Relaxed structures from a DFT study of an adlayer of atomic O on Si-terminated Mo5Si3(110)

They can include metastable forms and reference structures, such as a clean host or a free molecule. Learned potentials proposed many of the starting structures, and made any amorphous part.

A slab (Mo30OSi24), relaxed in rev-vdW-DF2 with the first 21 atoms held:
55
Lattice="10.0396 0 0 -0.743 10.012 0 0 0 22.5" pbc="T T F"
Si 9.141 0.834 6
Si 7.344 2.503 6
Si 5.547 4.172 6
Si 3.75 5.84 6
Si 1.953 7.509 6
Si 0.156 9.178 6
Mo 6.842 0.161 7.01
Mo 1.4 1.508 7.01
Mo 3.248 3.498 7.01
Mo 7.846 4.845 7.01
Mo -0.346 6.835 7.01
Mo 4.251 8.183 7.01
Si 4.121 0.834 7.129
Si 0.527 4.172 7.129
Si 6.973 7.509 7.129
Mo 8.93 2.409 8.058
Mo 5.758 2.597 8.058
Mo 5.335 5.746 8.058
Mo 2.164 5.935 8.058
Mo 1.741 9.083 8.058
Mo 8.61 9.272 8.058
Mo 4.996 0.022 9.43
Si 0.775 0.833 9.377
Si 7.461 0.839 9.377
Mo 3.234 1.659 9.432
Mo 1.402 3.359 9.436
Si 3.875 4.171 9.377
Si 7.232 4.175 9.389
Mo -0.363 4.998 9.443
Si 0.277 7.497 9.389
Si 3.621 7.516 9.377
Mo 6.074 8.343 9.404
Mo 7.838 6.705 9.484
Mo 8.948 2.413 10.716
Mo 5.755 2.597 10.723
Mo 5.346 5.782 10.72
Mo 2.162 5.916 10.715
Mo 1.742 9.087 10.723
Mo 8.574 9.258 10.72
Mo 6.84 0.152 11.737
Mo 1.407 1.537 11.73
Mo 3.22 3.489 11.73
Mo 4.26 8.186 11.737
Si 4.12 0.835 11.837
Si 0.508 4.189 11.832
Mo 7.8 4.812 11.794
Mo -0.317 6.883 11.794
Si 6.893 7.583 11.897
Si 9.144 0.839 12.742
Si 5.505 4.161 12.745
Si 3.745 5.837 12.742
Si 0.163 9.22 12.745
Si 7.342 2.498 12.768
Si 1.957 7.512 12.768
O 7.945 6.606 12.899

A slab (Mo30OSi24), relaxed in rev-vdW-DF2 with the first 21 atoms held:
55
Lattice="10.0396 0 0 -0.743 10.012 0 0 0 22.5" pbc="T T F"
Si 9.141 0.834 6
Si 7.344 2.503 6
Si 5.547 4.172 6
Si 3.75 5.84 6
Si 1.953 7.509 6
Si 0.156 9.178 6
Mo 6.842 0.161 7.01
Mo 1.4 1.508 7.01
Mo 3.248 3.498 7.01
Mo 7.846 4.845 7.01
Mo -0.346 6.835 7.01
Mo 4.251 8.183 7.01
Si 4.121 0.834 7.129
Si 0.527 4.172 7.129
Si 6.973 7.509 7.129
Mo 8.93 2.409 8.058
Mo 5.758 2.597 8.058
Mo 5.335 5.746 8.058
Mo 2.164 5.935 8.058
Mo 1.741 9.083 8.058
Mo 8.61 9.272 8.058
Si 0.767 0.826 9.378
Si 7.456 0.822 9.394
Mo 3.229 1.663 9.388
Mo 1.404 3.357 9.421
Si 3.881 4.18 9.379
Si 7.212 4.163 9.379
Mo -0.351 4.987 9.421
Mo 7.864 6.681 9.389
Si 0.287 7.517 9.379
Si 3.637 7.521 9.394
Mo 5.002 0.016 9.471
Mo 6.092 8.327 9.469
Mo 8.923 2.402 10.705
Mo 2.17 5.941 10.706
Mo 5.743 2.561 10.766
Mo 5.35 5.781 10.766
Mo 1.776 9.1 10.767
Mo 8.575 9.255 10.766
Mo 1.347 1.516 11.723
Mo 3.236 3.55 11.724
Mo 7.856 4.793 11.723
Mo -0.294 6.828 11.723
Si 3.931 1.01 11.753
Si 0.526 4.172 11.836
Si 7.16 7.335 11.752
Mo 6.852 0.172 11.868
Mo 4.241 8.17 11.868
Si 9.155 0.842 12.79
Si 7.35 2.518 12.79
Si 5.546 4.172 12.786
Si 3.743 5.826 12.79
Si 1.938 7.501 12.79
Si 0.155 9.178 12.786
O 5.17 9.183 13.227

A slab (Mo30OSi24), relaxed in rev-vdW-DF2 with the first 21 atoms held:
55
Lattice="10.0396 0 0 -0.743 10.012 0 0 0 22.5" pbc="T T F"
Si 9.141 0.834 6
Si 7.344 2.503 6
Si 5.547 4.172 6
Si 3.75 5.84 6
Si 1.953 7.509 6
Si 0.156 9.178 6
Mo 6.842 0.161 7.01
Mo 1.4 1.508 7.01
Mo 3.248 3.498 7.01
Mo 7.846 4.845 7.01
Mo -0.346 6.835 7.01
Mo 4.251 8.183 7.01
Si 4.121 0.834 7.129
Si 0.527 4.172 7.129
Si 6.973 7.509 7.129
Mo 8.93 2.409 8.058
Mo 5.758 2.597 8.058
Mo 5.335 5.746 8.058
Mo 2.164 5.935 8.058
Mo 1.741 9.083 8.058
Mo 8.61 9.272 8.058
Mo 5.004 0.021 9.425
Si 0.773 0.832 9.385
Si 7.466 0.841 9.384
Mo 3.235 1.65 9.426
Mo 1.406 3.348 9.425
Si 3.878 4.176 9.367
Si 7.215 4.167 9.397
Mo -0.35 4.992 9.425
Mo 7.857 6.696 9.43
Si 0.286 7.508 9.384
Si 3.623 7.504 9.396
Mo 6.096 8.331 9.429
Mo 8.927 2.428 10.746
Mo 5.355 5.767 10.721
Mo 1.761 9.082 10.747
Mo 8.595 9.256 10.732
Mo 5.726 2.568 10.773
Mo 2.137 5.901 10.773
Mo 6.833 0.147 11.743
Mo 1.397 1.505 11.746
Mo 3.146 3.389 11.665
Mo 7.906 4.885 11.746
Mo -0.359 6.824 11.743
Mo 4.286 8.246 11.745
Si 4.12 0.825 11.84
Si 0.518 4.169 11.839
Si 6.976 7.514 11.841
Si 5.628 4.229 12.683
Si 3.8 5.926 12.683
Si 9.13 0.828 12.763
Si 7.335 2.527 12.793
Si 1.977 7.501 12.793
Si 0.15 9.166 12.763
O 4.309 4.642 13.735

A slab (Mo30O4Si24), relaxed in rev-vdW-DF2 with the first 21 atoms held:
58
Lattice="10.0396 0 0 -0.743 10.012 0 0 0 22.5" pbc="T T F"
Si 9.141 0.834 6
Si 7.344 2.503 6
Si 5.547 4.172 6
Si 3.75 5.84 6
Si 1.953 7.509 6
Si 0.156 9.178 6
Mo 6.842 0.161 7.01
Mo 1.4 1.508 7.01
Mo 3.248 3.498 7.01
Mo 7.846 4.845 7.01
Mo -0.346 6.835 7.01
Mo 4.251 8.183 7.01
Si 4.121 0.834 7.129
Si 0.527 4.172 7.129
Si 6.973 7.509 7.129
Mo 8.93 2.409 8.058
Mo 5.758 2.597 8.058
Mo 5.335 5.746 8.058
Mo 2.164 5.935 8.058
Mo 1.741 9.083 8.058
Mo 8.61 9.272 8.058
Si 7.474 0.826 9.369
Si 0.791 0.853 9.394
Si 3.856 4.153 9.394
Si 7.213 4.18 9.369
Mo 7.852 6.692 9.435
Si 0.27 7.515 9.369
Si 3.634 7.503 9.369
Mo 6.092 8.326 9.435
Mo 5.004 0.015 9.465
Mo 3.241 1.651 9.471
Mo 1.407 3.355 9.471
Mo -0.356 4.991 9.465
Mo 8.929 2.426 10.71
Mo 5.758 2.58 10.71
Mo 5.31 5.719 10.697
Mo 2.146 5.934 10.71
Mo 1.758 9.085 10.71
Mo 8.634 9.299 10.697
Mo 6.914 0.173 11.759
Mo 1.353 1.458 11.841
Mo 3.294 3.549 11.841
Mo 7.773 4.834 11.759
Mo -0.34 6.908 11.759
Si 6.972 7.51 11.797
Mo 4.244 8.11 11.759
Si 4.186 0.774 11.908
Si 0.461 4.232 11.908
Si 7.343 2.503 12.732
Si 1.952 7.509 12.731
Si 9.129 0.836 12.768
Si 5.558 4.17 12.768
Si 3.747 5.852 12.768
Si 0.157 9.166 12.769
O 3.204 1.687 12.913
O 1.444 3.32 12.913
O 9.487 5.174 12.922
O 4.457 9.844 12.922

A slab (Mo30O4Si24), relaxed in rev-vdW-DF2 with the first 21 atoms held:
58
Lattice="10.0396 0 0 -0.743 10.012 0 0 0 22.5" pbc="T T F"
Si 9.141 0.834 6
Si 7.344 2.503 6
Si 5.547 4.172 6
Si 3.75 5.84 6
Si 1.953 7.509 6
Si 0.156 9.178 6
Mo 6.842 0.161 7.01
Mo 1.4 1.508 7.01
Mo 3.248 3.498 7.01
Mo 7.846 4.845 7.01
Mo -0.346 6.835 7.01
Mo 4.251 8.183 7.01
Si 4.121 0.834 7.129
Si 0.527 4.172 7.129
Si 6.973 7.509 7.129
Mo 8.93 2.409 8.058
Mo 5.758 2.597 8.058
Mo 5.335 5.746 8.058
Mo 2.164 5.935 8.058
Mo 1.741 9.083 8.058
Mo 8.61 9.272 8.058
Mo 4.998 0.01 9.421
Si 0.763 0.818 9.395
Si 7.477 0.843 9.386
Mo 3.234 1.647 9.419
Mo 1.409 3.353 9.424
Si 3.881 4.178 9.394
Si 7.213 4.164 9.394
Mo -0.355 4.991 9.424
Mo 7.859 6.696 9.419
Si 0.291 7.525 9.395
Si 3.616 7.501 9.386
Mo 6.097 8.333 9.421
Mo 8.959 2.428 10.786
Mo 5.721 2.578 10.785
Mo 5.373 5.765 10.785
Mo 2.136 5.915 10.786
Mo 1.76 9.102 10.835
Mo 8.59 9.254 10.835
Mo 6.728 0.073 11.707
Mo 1.516 1.633 11.706
Mo 3.213 3.441 11.75
Mo 7.88 4.904 11.75
Mo -0.463 6.711 11.706
Mo 4.367 8.269 11.707
Si 4.112 0.833 11.826
Si 0.526 4.173 11.828
Si 6.982 7.51 11.827
Si 9.123 0.856 12.738
Si 7.357 2.604 12.698
Si 3.735 5.739 12.699
Si 1.97 7.489 12.738
Si 0.155 9.178 12.749
Si 5.547 4.172 12.825
O 0.461 0.52 13.718
O 7.755 1.245 13.711
O 3.34 7.099 13.71
O 0.593 7.824 13.718

A slab (Mo30O4Si24), relaxed in rev-vdW-DF2 with the first 21 atoms held:
58
Lattice="10.0396 0 0 -0.743 10.012 0 0 0 22.5" pbc="T T F"
Si 9.141 0.834 6
Si 7.344 2.503 6
Si 5.547 4.172 6
Si 3.75 5.84 6
Si 1.953 7.509 6
Si 0.156 9.178 6
Mo 6.842 0.161 7.01
Mo 1.4 1.508 7.01
Mo 3.248 3.498 7.01
Mo 7.846 4.845 7.01
Mo -0.346 6.835 7.01
Mo 4.251 8.183 7.01
Si 4.121 0.834 7.129
Si 0.527 4.172 7.129
Si 6.973 7.509 7.129
Mo 8.93 2.409 8.058
Mo 5.758 2.597 8.058
Mo 5.335 5.746 8.058
Mo 2.164 5.935 8.058
Mo 1.741 9.083 8.058
Mo 8.61 9.272 8.058
Si 3.87 4.178 9.348
Si 0.783 0.835 9.379
Si 7.463 0.842 9.388
Mo 3.229 1.665 9.408
Si 7.211 4.177 9.382
Mo 7.847 6.699 9.443
Si 0.273 7.509 9.381
Si 3.621 7.506 9.387
Mo 6.084 8.338 9.446
Mo 4.989 0.029 9.473
Mo 1.402 3.354 9.464
Mo -0.356 4.997 9.463
Mo 8.932 2.425 10.746
Mo 5.749 2.602 10.735
Mo 5.31 5.743 10.711
Mo 1.725 9.074 10.729
Mo 8.607 9.288 10.711
Mo 2.137 5.925 10.755
Mo 3.242 3.447 11.665
Mo 6.869 0.2 11.786
Mo 1.382 1.443 11.773
Mo 7.816 4.856 11.752
Mo -0.346 6.908 11.778
Si 6.951 7.526 11.817
Mo 4.222 8.195 11.766
Si 4.052 0.889 11.856
Si 0.522 4.184 11.94
Si 5.605 4.242 12.744
Si 3.789 5.915 12.735
Si 9.113 0.833 12.771
Si 7.318 2.538 12.776
Si 1.964 7.488 12.78
Si 0.143 9.174 12.792
O 1.555 3.227 12.918
O 9.542 5.145 12.931
O 4.353 9.961 12.898
O 4.487 4.851 13.897

A slab (Mo30O4Si24), relaxed in rev-vdW-DF2 with the first 21 atoms held:
58
Lattice="10.0396 0 0 -0.743 10.012 0 0 0 22.5" pbc="T T F"
Si 9.141 0.834 6
Si 7.344 2.503 6
Si 5.547 4.172 6
Si 3.75 5.84 6
Si 1.953 7.509 6
Si 0.156 9.178 6
Mo 6.842 0.161 7.01
Mo 1.4 1.508 7.01
Mo 3.248 3.498 7.01
Mo 7.846 4.845 7.01
Mo -0.346 6.835 7.01
Mo 4.251 8.183 7.01
Si 4.121 0.834 7.129
Si 0.527 4.172 7.129
Si 6.973 7.509 7.129
Mo 8.93 2.409 8.058
Mo 5.758 2.597 8.058
Mo 5.335 5.746 8.058
Mo 2.164 5.935 8.058
Mo 1.741 9.083 8.058
Mo 8.61 9.272 8.058
Si 0.281 7.515 9.345
Si 0.776 0.836 9.388
Si 7.486 0.826 9.388
Mo 3.23 1.668 9.411
Si 3.866 4.173 9.382
Si 7.214 4.183 9.379
Mo 7.845 6.697 9.432
Si 3.623 7.505 9.387
Mo 6.084 8.336 9.441
Mo 4.999 0.034 9.479
Mo 1.404 3.365 9.467
Mo -0.364 4.997 9.465
Mo 8.941 2.422 10.745
Mo 5.76 2.608 10.72
Mo 5.312 5.743 10.726
Mo 1.733 9.076 10.711
Mo 8.608 9.273 10.738
Mo 2.152 5.906 10.761
Mo -0.405 6.839 11.656
Mo 6.857 0.207 11.786
Mo 1.413 1.489 11.768
Mo 3.312 3.513 11.78
Mo 7.774 4.831 11.771
Si 6.957 7.518 11.803
Mo 4.261 8.174 11.762
Si 4.054 0.897 11.865
Si 0.53 4.188 11.944
Si 2.002 7.554 12.712
Si 0.217 9.25 12.744
Si 9.15 0.815 12.788
Si 7.354 2.509 12.756
Si 5.542 4.173 12.795
Si 3.744 5.886 12.8
O 1.556 3.245 12.941
O 9.527 5.151 12.913
O 4.348 9.953 12.903
O 0.904 8.167 13.892

A slab (Mo30O6Si24), relaxed in rev-vdW-DF2 with the first 21 atoms held:
60
Lattice="10.0396 0 0 -0.743 10.012 0 0 0 22.5" pbc="T T F"
Si 9.141 0.834 6
Si 7.344 2.503 6
Si 5.547 4.172 6
Si 3.75 5.84 6
Si 1.953 7.509 6
Si 0.156 9.178 6
Mo 6.842 0.161 7.01
Mo 1.4 1.508 7.01
Mo 3.248 3.498 7.01
Mo 7.846 4.845 7.01
Mo -0.346 6.835 7.01
Mo 4.251 8.183 7.01
Si 4.121 0.834 7.129
Si 0.527 4.172 7.129
Si 6.973 7.509 7.129
Mo 8.93 2.409 8.058
Mo 5.758 2.597 8.058
Mo 5.335 5.746 8.058
Mo 2.164 5.935 8.058
Mo 1.741 9.083 8.058
Mo 8.61 9.272 8.058
Mo 5.003 0.016 9.42
Si 0.762 0.821 9.391
Si 7.481 0.848 9.391
Mo 3.24 1.653 9.42
Mo 1.409 3.353 9.42
Si 3.886 4.185 9.391
Si 7.208 4.158 9.391
Mo -0.354 4.99 9.42
Mo 7.854 6.691 9.42
Si 0.292 7.523 9.391
Si 3.614 7.495 9.391
Mo 6.091 8.327 9.42
Mo 8.954 2.434 10.841
Mo 5.735 2.572 10.841
Mo 5.36 5.772 10.841
Mo 2.14 5.909 10.841
Mo 1.766 9.109 10.841
Mo 8.586 9.247 10.841
Mo 6.739 0.049 11.709
Mo 1.505 1.619 11.709
Mo 3.145 3.386 11.71
Mo 7.95 4.957 11.709
Mo -0.449 6.724 11.709
Mo 4.356 8.295 11.709
Si 4.122 0.835 11.826
Si 0.528 4.172 11.826
Si 6.973 7.509 11.826
Si 9.141 0.834 12.748
Si 7.345 2.504 12.748
Si 5.547 4.172 12.748
Si 3.75 5.841 12.748
Si 1.954 7.509 12.748
Si 0.156 9.178 12.748
O 0.491 0.529 13.717
O 7.752 1.141 13.718
O 6.937 3.867 13.717
O 4.158 4.478 13.717
O 3.344 7.204 13.717
O 0.565 7.816 13.718

A slab (Mo30O6Si24), relaxed in rev-vdW-DF2 with the first 21 atoms held:
60
Lattice="10.0396 0 0 -0.743 10.012 0 0 0 22.5" pbc="T T F"
Si 9.141 0.834 6
Si 7.344 2.503 6
Si 5.547 4.172 6
Si 3.75 5.84 6
Si 1.953 7.509 6
Si 0.156 9.178 6
Mo 6.842 0.161 7.01
Mo 1.4 1.508 7.01
Mo 3.248 3.498 7.01
Mo 7.846 4.845 7.01
Mo -0.346 6.835 7.01
Mo 4.251 8.183 7.01
Si 4.121 0.834 7.129
Si 0.527 4.172 7.129
Si 6.973 7.509 7.129
Mo 8.93 2.409 8.058
Mo 5.758 2.597 8.058
Mo 5.335 5.746 8.058
Mo 2.164 5.935 8.058
Mo 1.741 9.083 8.058
Mo 8.61 9.272 8.058
Si 0.757 0.824 9.392
Si 7.496 0.839 9.369
Mo 3.225 1.662 9.408
Si 3.883 4.168 9.374
Si 7.208 4.179 9.39
Mo 7.849 6.704 9.43
Si 0.275 7.535 9.359
Si 3.621 7.501 9.391
Mo 6.086 8.338 9.435
Mo 4.998 0.028 9.478
Mo 1.408 3.359 9.465
Mo -0.362 4.997 9.469
Mo 8.941 2.434 10.782
Mo 5.736 2.599 10.755
Mo 5.311 5.739 10.753
Mo 2.139 5.894 10.765
Mo 1.726 9.08 10.761
Mo 8.603 9.295 10.847
Mo 6.764 0.132 11.688
Mo 1.488 1.535 11.713
Mo -0.407 6.804 11.665
Mo 3.296 3.507 11.759
Mo 7.775 4.889 11.769
Si 6.957 7.53 11.797
Mo 4.261 8.157 11.765
Si 4.057 0.878 11.875
Si 0.5 4.165 11.962
Si 7.357 2.591 12.699
Si 2.019 7.517 12.704
Si 9.143 0.905 12.791
Si 5.547 4.176 12.833
Si 3.738 5.861 12.812
Si 0.196 9.176 12.807
O 1.565 3.253 12.948
O 9.525 5.15 12.944
O 4.349 9.938 12.918
O 0.469 0.51 13.755
O 7.889 1.416 13.84
O 0.863 8.02 13.869

A slab (Mo30O6Si24), relaxed in rev-vdW-DF2 with the first 21 atoms held:
60
Lattice="10.0396 0 0 -0.743 10.012 0 0 0 22.5" pbc="T T F"
Si 9.141 0.834 6
Si 7.344 2.503 6
Si 5.547 4.172 6
Si 3.75 5.84 6
Si 1.953 7.509 6
Si 0.156 9.178 6
Mo 6.842 0.161 7.01
Mo 1.4 1.508 7.01
Mo 3.248 3.498 7.01
Mo 7.846 4.845 7.01
Mo -0.346 6.835 7.01
Mo 4.251 8.183 7.01
Si 4.121 0.834 7.129
Si 0.527 4.172 7.129
Si 6.973 7.509 7.129
Mo 8.93 2.409 8.058
Mo 5.758 2.597 8.058
Mo 5.335 5.746 8.058
Mo 2.164 5.935 8.058
Mo 1.741 9.083 8.058
Mo 8.61 9.272 8.058
Mo 5.024 0.014 9.406
Si 0.763 0.818 9.391
Si 7.492 0.849 9.383
Mo 1.409 3.34 9.423
Si 3.88 4.181 9.383
Si 7.211 4.155 9.392
Mo -0.352 4.982 9.42
Mo 7.86 6.684 9.423
Si 0.288 7.52 9.381
Si 3.625 7.499 9.402
Mo 6.1 8.329 9.422
Mo 3.254 1.645 9.479
Mo 8.947 2.418 10.843
Mo 5.76 2.56 10.829
Mo 5.342 5.756 10.8
Mo 2.132 5.893 10.8
Mo 1.779 9.076 10.797
Mo 8.599 9.247 10.834
Mo 6.733 0.045 11.684
Mo 1.467 1.567 11.727
Mo 3.184 3.45 11.718
Mo 7.952 4.951 11.712
Mo -0.423 6.708 11.699
Si 0.544 4.14 11.823
Si 6.97 7.508 11.818
Mo 4.302 8.25 11.767
Si 4.179 0.794 11.905
Si 3.781 5.954 12.747
Si 2.044 7.517 12.734
Si 0.174 9.144 12.748
Si 9.125 0.811 12.76
Si 7.341 2.503 12.757
Si 5.541 4.187 12.751
O 3.167 1.737 12.956
O 0.458 0.47 13.729
O 7.762 1.163 13.743
O 6.943 3.879 13.709
O 0.664 7.825 13.738
O 4.224 4.629 13.764

A slab (Mo30O6Si24), relaxed in rev-vdW-DF2 with the first 21 atoms held:
60
Lattice="10.0396 0 0 -0.743 10.012 0 0 0 22.5" pbc="T T F"
Si 9.141 0.834 6
Si 7.344 2.503 6
Si 5.547 4.172 6
Si 3.75 5.84 6
Si 1.953 7.509 6
Si 0.156 9.178 6
Mo 6.842 0.161 7.01
Mo 1.4 1.508 7.01
Mo 3.248 3.498 7.01
Mo 7.846 4.845 7.01
Mo -0.346 6.835 7.01
Mo 4.251 8.183 7.01
Si 4.121 0.834 7.129
Si 0.527 4.172 7.129
Si 6.973 7.509 7.129
Mo 8.93 2.409 8.058
Mo 5.758 2.597 8.058
Mo 5.335 5.746 8.058
Mo 2.164 5.935 8.058
Mo 1.741 9.083 8.058
Mo 8.61 9.272 8.058
Si 0.77 0.819 9.358
Si 7.479 0.843 9.386
Mo 3.22 1.652 9.407
Si 3.877 4.169 9.388
Si 7.203 4.182 9.376
Mo 7.849 6.698 9.435
Si 0.283 7.528 9.385
Si 3.599 7.514 9.374
Mo 6.082 8.338 9.437
Mo 4.991 0.028 9.475
Mo 1.407 3.359 9.466
Mo -0.364 4.994 9.465
Mo 5.337 5.766 10.745
Mo 8.946 2.45 10.759
Mo 5.759 2.624 10.752
Mo 2.139 5.92 10.781
Mo 1.714 9.076 10.826
Mo 8.611 9.299 10.763
Mo 1.451 1.535 11.667
Mo -0.431 6.821 11.712
Mo 4.309 8.223 11.7
Mo 6.828 0.203 11.755
Mo 3.3 3.455 11.767
Mo 7.789 4.844 11.762
Si 6.967 7.54 11.812
Si 4.058 0.865 11.86
Si 0.542 4.187 11.96
Si 9.05 0.83 12.734
Si 3.731 5.758 12.691
Si 7.366 2.511 12.786
Si 5.543 4.185 12.824
Si 1.962 7.466 12.774
Si 0.106 9.19 12.819
O 1.546 3.199 12.948
O 9.515 5.11 12.938
O 4.35 9.938 12.911
O 3.253 6.978 13.805
O 0.603 7.842 13.751
O 0.131 0.275 13.905

A slab (Mo30O8Si24), relaxed in rev-vdW-DF2 with the first 21 atoms held:
62
Lattice="10.0396 0 0 -0.743 10.012 0 0 0 22.5" pbc="T T F"
Si 9.141 0.834 6
Si 7.344 2.503 6
Si 5.547 4.172 6
Si 3.75 5.84 6
Si 1.953 7.509 6
Si 0.156 9.178 6
Mo 6.842 0.161 7.01
Mo 1.4 1.508 7.01
Mo 3.248 3.498 7.01
Mo 7.846 4.845 7.01
Mo -0.346 6.835 7.01
Mo 4.251 8.183 7.01
Si 4.121 0.834 7.129
Si 0.527 4.172 7.129
Si 6.973 7.509 7.129
Mo 8.93 2.409 8.058
Mo 5.758 2.597 8.058
Mo 5.335 5.746 8.058
Mo 2.164 5.935 8.058
Mo 1.741 9.083 8.058
Mo 8.61 9.272 8.058
Si 0.755 0.827 9.383
Si 7.473 0.853 9.386
Mo 3.222 1.669 9.402
Mo 1.4 3.361 9.428
Si 3.88 4.192 9.383
Si 7.208 4.162 9.382
Mo -0.367 5.001 9.426
Si 0.288 7.522 9.382
Si 3.607 7.502 9.387
Mo 6.075 8.342 9.417
Mo 4.989 0.028 9.473
Mo 7.839 6.705 9.478
Mo 8.937 2.437 10.833
Mo 5.724 2.605 10.816
Mo 5.331 5.788 10.831
Mo 2.136 5.925 10.832
Mo 1.731 9.116 10.816
Mo 8.567 9.273 10.83
Mo 6.783 0.09 11.724
Mo 1.501 1.622 11.705
Mo 3.143 3.39 11.705
Mo 7.901 4.919 11.719
Mo -0.414 6.776 11.719
Mo 4.318 8.248 11.724
Si 0.501 4.196 11.826
Si 4.076 0.876 11.895
Si 6.917 7.561 11.903
Si 5.53 4.175 12.746
Si 0.151 9.195 12.747
Si 9.158 0.859 12.753
Si 7.318 2.494 12.751
Si 3.725 5.822 12.753
Si 1.96 7.535 12.752
O 7.933 6.618 12.957
O 4.338 9.957 12.964
O 0.509 0.554 13.713
O 7.793 1.169 13.737
O 6.888 3.828 13.736
O 4.132 4.456 13.712
O 3.315 7.158 13.738
O 0.596 7.865 13.735

A slab (Mo30O8Si24), relaxed in rev-vdW-DF2 with the first 21 atoms held:
62
Lattice="10.0396 0 0 -0.743 10.012 0 0 0 22.5" pbc="T T F"
Si 9.141 0.834 6
Si 7.344 2.503 6
Si 5.547 4.172 6
Si 3.75 5.84 6
Si 1.953 7.509 6
Si 0.156 9.178 6
Mo 6.842 0.161 7.01
Mo 1.4 1.508 7.01
Mo 3.248 3.498 7.01
Mo 7.846 4.845 7.01
Mo -0.346 6.835 7.01
Mo 4.251 8.183 7.01
Si 4.121 0.834 7.129
Si 0.527 4.172 7.129
Si 6.973 7.509 7.129
Mo 8.93 2.409 8.058
Mo 5.758 2.597 8.058
Mo 5.335 5.746 8.058
Mo 2.164 5.935 8.058
Mo 1.741 9.083 8.058
Mo 8.61 9.272 8.058
Mo 5.012 0.007 9.408
Si 0.763 0.823 9.382
Si 7.482 0.85 9.384
Mo 1.41 3.352 9.44
Si 3.883 4.185 9.382
Si 7.21 4.159 9.382
Mo -0.356 4.992 9.44
Si 0.291 7.52 9.382
Si 3.611 7.494 9.384
Mo 6.082 8.336 9.408
Mo 3.245 1.649 9.472
Mo 7.849 6.695 9.472
Mo 8.951 2.432 10.845
Mo 5.763 2.57 10.816
Mo 5.33 5.773 10.816
Mo 2.143 5.912 10.845
Mo 1.769 9.08 10.816
Mo 8.582 9.275 10.816
Mo 6.743 0.053 11.71
Mo 1.458 1.578 11.718
Mo 3.183 3.436 11.718
Mo 7.911 4.908 11.718
Mo -0.403 6.766 11.718
Mo 4.351 8.29 11.71
Si 0.527 4.172 11.84
Si 4.162 0.796 11.899
Si 6.931 7.548 11.9
Si 5.547 4.172 12.745
Si 0.156 9.178 12.745
Si 9.119 0.815 12.755
Si 7.326 2.48 12.756
Si 3.767 5.864 12.755
Si 1.974 7.529 12.755
O 3.152 1.735 12.956
O 7.942 6.609 12.956
O 0.44 0.493 13.738
O 7.73 1.117 13.722
O 6.905 3.812 13.738
O 4.188 4.531 13.737
O 3.363 7.226 13.722
O 0.614 7.849 13.737

A slab (Mo30O8Si24), relaxed in rev-vdW-DF2 with the first 21 atoms held:
62
Lattice="10.0396 0 0 -0.743 10.012 0 0 0 22.5" pbc="T T F"
Si 9.141 0.834 6
Si 7.344 2.503 6
Si 5.547 4.172 6
Si 3.75 5.84 6
Si 1.953 7.509 6
Si 0.156 9.178 6
Mo 6.842 0.161 7.01
Mo 1.4 1.508 7.01
Mo 3.248 3.498 7.01
Mo 7.846 4.845 7.01
Mo -0.346 6.835 7.01
Mo 4.251 8.183 7.01
Si 4.121 0.834 7.129
Si 0.527 4.172 7.129
Si 6.973 7.509 7.129
Mo 8.93 2.409 8.058
Mo 5.758 2.597 8.058
Mo 5.335 5.746 8.058
Mo 2.164 5.935 8.058
Mo 1.741 9.083 8.058
Mo 8.61 9.272 8.058
Si 0.757 0.827 9.389
Si 7.483 0.851 9.352
Mo 1.402 3.359 9.431
Si 3.88 4.19 9.361
Si 7.213 4.165 9.396
Mo -0.358 5.005 9.437
Si 0.295 7.534 9.382
Si 3.611 7.495 9.389
Mo 6.082 8.341 9.403
Mo 4.996 0.011 9.458
Mo 3.233 1.655 9.46
Mo 7.851 6.71 9.473
Mo 8.896 2.413 10.798
Mo 5.739 2.565 10.787
Mo 5.317 5.741 10.788
Mo 2.156 5.939 10.841
Mo 1.753 9.1 10.833
Mo 8.6 9.307 10.838
Mo 6.831 0.115 11.654
Mo 1.393 1.585 11.72
Mo 3.188 3.468 11.668
Mo -0.411 6.779 11.703
Mo 4.337 8.195 11.712
Si 0.505 4.181 11.817
Mo 7.846 4.851 11.76
Si 6.932 7.556 11.87
Si 4.111 0.816 11.965
Si 5.62 4.164 12.742
Si 9.112 0.885 12.848
Si 7.347 2.601 12.801
Si 3.783 5.824 12.807
Si 1.967 7.534 12.78
Si 0.166 9.186 12.77
O 3.106 1.808 12.936
O 7.945 6.603 12.928
O 4.441 9.914 12.946
O 0.494 0.524 13.738
O 4.386 4.621 13.85
O 3.315 7.159 13.766
O 0.621 7.876 13.778
O 8.017 1.541 13.963

A slab (Mo30O10Si24), relaxed in rev-vdW-DF2 with the first 21 atoms held:
64
Lattice="10.0396 0 0 -0.743 10.012 0 0 0 22.5" pbc="T T F"
Si 9.141 0.834 6
Si 7.344 2.503 6
Si 5.547 4.172 6
Si 3.75 5.84 6
Si 1.953 7.509 6
Si 0.156 9.178 6
Mo 6.842 0.161 7.01
Mo 1.4 1.508 7.01
Mo 3.248 3.498 7.01
Mo 7.846 4.845 7.01
Mo -0.346 6.835 7.01
Mo 4.251 8.183 7.01
Si 4.121 0.834 7.129
Si 0.527 4.172 7.129
Si 6.973 7.509 7.129
Mo 8.93 2.409 8.058
Mo 5.758 2.597 8.058
Mo 5.335 5.746 8.058
Mo 2.164 5.935 8.058
Mo 1.741 9.083 8.058
Mo 8.61 9.272 8.058
Si 0.754 0.821 9.374
Si 7.471 0.838 9.394
Mo 1.409 3.353 9.421
Si 3.885 4.193 9.374
Si 7.209 4.15 9.374
Mo -0.355 4.991 9.421
Si 0.3 7.522 9.374
Si 3.623 7.505 9.394
Mo 5.003 0.015 9.475
Mo 3.239 1.654 9.471
Mo 7.855 6.69 9.471
Mo 6.091 8.328 9.475
Mo 8.915 2.393 10.816
Mo 5.742 2.598 10.821
Mo 5.352 5.746 10.821
Mo 2.179 5.95 10.816
Mo 1.74 9.1 10.821
Mo 8.611 9.256 10.821
Mo 1.407 1.596 11.7
Mo 3.162 3.485 11.701
Mo 7.932 4.859 11.7
Mo -0.352 6.749 11.701
Mo 6.798 0.114 11.762
Si 0.527 4.172 11.803
Mo 4.296 8.231 11.762
Si 4.063 0.889 11.944
Si 7.031 7.455 11.943
Si 9.131 0.808 12.767
Si 7.319 2.491 12.767
Si 5.547 4.172 12.764
Si 3.775 5.854 12.767
Si 1.964 7.535 12.767
Si 0.156 9.178 12.764
O 3.051 1.828 12.96
O 8.042 6.516 12.96
O 6.052 8.364 12.957
O 4.299 9.992 12.957
O 0.45 0.495 13.752
O 7.794 1.186 13.761
O 6.907 3.823 13.752
O 4.186 4.52 13.751
O 3.301 7.159 13.761
O 0.604 7.846 13.75
